Relaxed crystal structures

HgMnO3 (R-3c), relaxed in r2SCAN+U:
{"group": "R-3c", "cell": {"a": 5.329, "c": 13.104}, "sites": [["Hg", "6a", 0, 0, 0.25], ["Mn", "6b", 0, 0, 0], ["O", "18e", 0.5823, 0, 0.25]]}

MnBO3 (C2/c), relaxed in r2SCAN+U:
{"group": "C2/c", "cell": {"a": 8.234, "b": 4.543, "c": 5.824, "beta": 122.88}, "sites": [["Mn", "4c", 0.25, 0.25, 0], ["B", "4e", 0, 0.2648, 0.25], ["O", "4e", 0, 0.9597, 0.25], ["O", "8f", 0.1507, 0.413, 0.2653]]}

MnFeO3 (C2), relaxed in r2SCAN+U:
{"group": "C2", "cell": {"a": 9.034, "b": 4.917, "c": 5.303, "beta": 120.13}, "sites": [["Mn", "4c", 0.1042, 0.25, 0.3068], ["Fe", "4c", 0.1074, 0.7454, 0.8115], ["O", "2a", 0, 0.9574, 0], ["O", "4c", 0.1665, 0.4085, 0.0333], ["O", "2b", 0, 0.0678, 0.5], ["O", "4c", 0.1423, 0.5902, 0.49]]}

ZnMn4O5 (I-4), relaxed in r2SCAN+U:
{"group": "I-4", "cell": {"a": 7.428, "c": 4.697}, "sites": [["Zn", "2a", 0, 0, 0], ["Mn", "8g", 0.2012, 0.3976, 1.0007], ["O", "2c", 0, 0.5, 0.25], ["O", "8g", 0.1947, 0.9041, 0.2426]]}

CdMn4O5 (I-4), relaxed in r2SCAN+U:
{"group": "I-4", "cell": {"a": 7.636, "c": 4.745}, "sites": [["Cd", "2a", 0, 0, 0], ["Mn", "8g", 0.1956, 0.4017, -0.0009], ["O", "2c", 0, 0.5, 0.25], ["O", "8g", 0.2093, 0.8932, 0.2665]]}

CaMnO3 (Imma), relaxed in r2SCAN+U:
{"group": "Imma", "cell": {"a": 5.252, "b": 7.394, "c": 5.31}, "sites": [["Ca", "4e", 0, 0.25, 0.508], ["Mn", "4a", 0, 0, 0], ["O", "4e", 0, 0.25, 0.0756], ["O", "8g", 0.25, 0.9585, 0.25]]}

CaMnO3 (I4/mcm), relaxed in r2SCAN+U:
{"group": "I4/mcm", "cell": {"a": 5.216, "c": 7.57}, "sites": [["Ca", "4b", 0, 0.5, 0.25], ["Mn", "4c", 0, 0, 0], ["O", "4a", 0, 0, 0.25], ["O", "8h", 0.3041, 0.8041, 0]]}
